Relaxed crystal structures

Cu2Au7 (P-31m), relaxed in r2SCAN:
{"group": "P-31m", "cell": {"a": 4.985, "c": 6.851}, "sites": [["Cu", "2c", "1/3", "2/3", 0], ["Au", "1a", 0, 0, 0], ["Au", "6k", 0.3416, 0, 0.3207]]}

Sc16Cu15 (Fm-3m), no spin, relaxed in r2SCAN:
{"group": "Fm-3m", "cell": {"a": 12.916}, "sites": [["Cu", "4b", 0.5, 0.5, 0.5], ["Cu", "8c", 0.25, 0.25, 0.25], ["Cu", "24d", 0, 0.25, 0.25], ["Cu", "24e", 0.2551, 0, 0], ["Sc", "32f", 0.1235, 0.1235, 0.1235], ["Sc", "32f", 0.3741, 0.3741, 0.3741]]}

Hf2CuAu2 (I4/mmm), relaxed in r2SCAN:
{"group": "I4/mmm", "cell": {"a": 3.444, "c": 14.994}, "sites": [["Cu", "2a", 0, 0, 0], ["Hf", "4e", 0, 0, 0.399], ["Au", "4e", 0, 0, 0.1964]]}

Hf5CuAu3 (I4mm), relaxed in r2SCAN:
{"group": "I4mm", "cell": {"a": 3.369, "c": 30.388}, "sites": [["Cu", "2a", 0, 0, 0], ["Hf", "2a", 0, 0, 0.5499], ["Au", "2a", 0, 0, 0.1057], ["Hf", "2a", 0, 0, 0.6645], ["Hf", "2a", 0, 0, 0.2286], ["Au", "2a", 0, 0, 0.778], ["Au", "2a", 0, 0, 0.3331], ["Hf", "2a", 0, 0, 0.8827], ["Hf", "2a", 0, 0, 0.4472]]}

Ti2CuAu2 (I4/mmm), relaxed in r2SCAN:
{"group": "I4/mmm", "cell": {"a": 3.349, "c": 14.169}, "sites": [["Cu", "2a", 0, 0, 0], ["Ti", "4e", 0, 0, 0.4051], ["Au", "4e", 0, 0, 0.1915]]}

Ti4CuAu3 (Pmm2), relaxed in LDA:
{"group": "Pmm2", "cell": {"a": 4.549, "b": 5.428, "c": 4.897}, "sites": [["Cu", "1a", 0, 0, 0.818], ["Au", "1b", 0, 0.5, 0.8128], ["Au", "1c", 0.5, 0, 0.1463], ["Au", "1d", 0.5, 0.5, 0.1773], ["Ti", "2g", 0, 0.2414, 0.3114], ["Ti", "2h", 0.5, 0.2459, 0.675]]}

Hf4CuAu3 (Pmm2), relaxed in r2SCAN:
{"group": "Pmm2", "cell": {"a": 4.688, "b": 6.48, "c": 4.928}, "sites": [["Cu", "1a", 0, 0, 0.818], ["Au", "1b", 0, 0.5, 0.8229], ["Au", "1c", 0.5, 0, 0.1862], ["Au", "1d", 0.5, 0.5, 0.2068], ["Hf", "2g", 0, 0.2431, 0.2969], ["Hf", "2h", 0.5, 0.2471, 0.7239]]}

Ti3CuAu2 (Pmma), relaxed in r2SCAN:
{"group": "Pmma", "cell": {"a": 4.548, "b": 17.31, "c": 4.872}, "sites": [["Ti", "2e", 0.25, 0, 0.3146], ["Cu", "4k", 0.25, 0.0763, 0.8356], ["Ti", "4k", 0.25, 0.1557, 0.3153], ["Au", "4k", 0.25, 0.2395, 0.8205], ["Ti", "4k", 0.25, 0.3285, 0.3176], ["Au", "4k", 0.25, 0.4133, 0.8227], ["Ti", "2f", 0.25, 0.5, 0.3178]]}

Ti3CuAu2 (P21/m), relaxed in r2SCAN:
{"group": "P2_1/m", "cell": {"a": 8.65, "b": 4.536, "c": 4.885, "beta": 90.12}, "sites": [["Au", "2e", 0.0069, 0.25, 0.8202], ["Cu", "2e", 0.3349, 0.25, 0.8261], ["Au", "2e", 0.6603, 0.25, 0.8401], ["Ti", "2e", 0.1741, 0.25, 0.3175], ["Ti", "2e", 0.4979, 0.25, 0.3192], ["Ti", "2e", 0.8269, 0.25, 0.3192]]}

Ti4CuAu3 (Pmmn), relaxed in r2SCAN:
{"group": "Pmmn", "origin": 2, "cell": {"a": 4.564, "b": 11.568, "c": 4.91}, "sites": [["Cu", "2a", 0.25, 0.25, 0.8249], ["Au", "2b", 0.25, 0.75, 0.8415], ["Au", "4e", 0.25, 0.4934, 0.8208], ["Ti", "4e", 0.25, 0.3687, 0.3153], ["Ti", "4e", 0.25, 0.6294, 0.3193]]}
